Relaxed point defects in CaLu2O4 (Pnma)

Each is one defect in a periodic cell, named by the atoms that it adds and removes. Nearby atoms may have rearranged, and its site needn't be the most stable one. Unless it was free, the lattice is the bulk crystal's, which may come from another functional.

One interstitial Be atom (BeCa12Lu24O48, net moment 2 μB), relaxed in r2SCAN with the lattice free:
85
Lattice="9.6079 0 0.0603 9.608 9.9052 0.0603 19.2885 -0.0001 11.6922" pbc="T T T"
O 10.868 2.454 0.358
O 10.868 5.792 0.358
O 10.883 9.076 0.393
O 4.125 2.424 0.885
O 13.733 5.823 0.946
Lu 5.872 1.061 1.04
Lu 15.48 7.186 1.1
O 13.902 9.076 1.057
Lu 15.395 4.123 1.227
Lu 8.887 2.49 1.436
Lu 8.887 5.756 1.436
Lu 18.488 9.076 1.495
Ca 12.095 0.84 1.805
Ca 12.134 4.123 1.795
Ca 12.095 7.406 1.805
O 16.338 9.076 2.223
O 6.92 2.482 2.412
O 16.528 5.764 2.472
Be 14.669 9.076 2.517
O 9.538 4.123 2.648
O 9.439 0.814 2.659
O 19.047 7.433 2.719
O 14.251 4.123 3.194
O 14.345 0.573 3.252
O 14.345 7.673 3.252
O 11.732 2.428 3.692
O 11.732 5.819 3.692
O 21.288 9.076 3.818
Ca 16.858 0.837 4.175
Ca 16.937 4.123 4.161
Ca 16.858 7.41 4.175
Lu 13.797 2.456 4.426
Lu 13.797 5.79 4.427
Lu 10.428 0.829 4.594
Lu 20.123 4.123 4.662
Lu 20.036 7.417 4.654
Lu 23.187 9.076 4.882
O 18.52 9.076 5.036
O 18.59 2.494 5.061
O 18.59 5.752 5.061
O 15.699 2.444 5.584
O 15.699 5.803 5.584
O 25.273 9.076 5.712
O 22.792 4.123 5.95
O 13.141 0.888 6.038
O 22.749 7.359 6.098
O 20.018 0.81 6.9
O 20.058 4.123 6.911
O 20.018 7.436 6.9
Lu 24.775 4.123 7.134
Lu 15.169 0.829 7.162
Lu 24.777 7.418 7.222
Lu 18.512 2.474 7.259
Lu 18.512 5.773 7.259
Lu 28.099 9.076 7.276
Ca 21.728 2.476 7.581
Ca 21.728 5.77 7.581
Ca 21.607 9.076 7.802
O 17.176 4.123 7.927
O 17.184 0.809 7.975
O 26.792 7.437 8.035
O 23.988 2.495 8.278
O 23.988 5.751 8.278
O 23.956 9.076 8.306
O 19.264 2.47 9.321
O 28.872 5.776 9.381
O 28.921 9.076 9.351
O 21.983 4.123 9.644
O 21.974 0.804 9.655
O 31.582 7.442 9.716
Ca 26.561 9.076 10.001
Ca 26.526 2.505 10.087
Ca 26.526 5.742 10.087
Lu 23.317 2.487 10.36
Lu 23.317 5.759 10.36
Lu 19.987 0.831 10.493
Lu 29.602 4.123 10.543
Lu 32.947 9.076 10.474
O 24.843 0.777 10.583
O 24.799 4.123 10.586
Lu 29.595 7.415 10.554
O 24.843 7.469 10.583
O 27.599 4.123 11.639
O 27.515 0.787 11.652
O 27.515 7.46 11.652
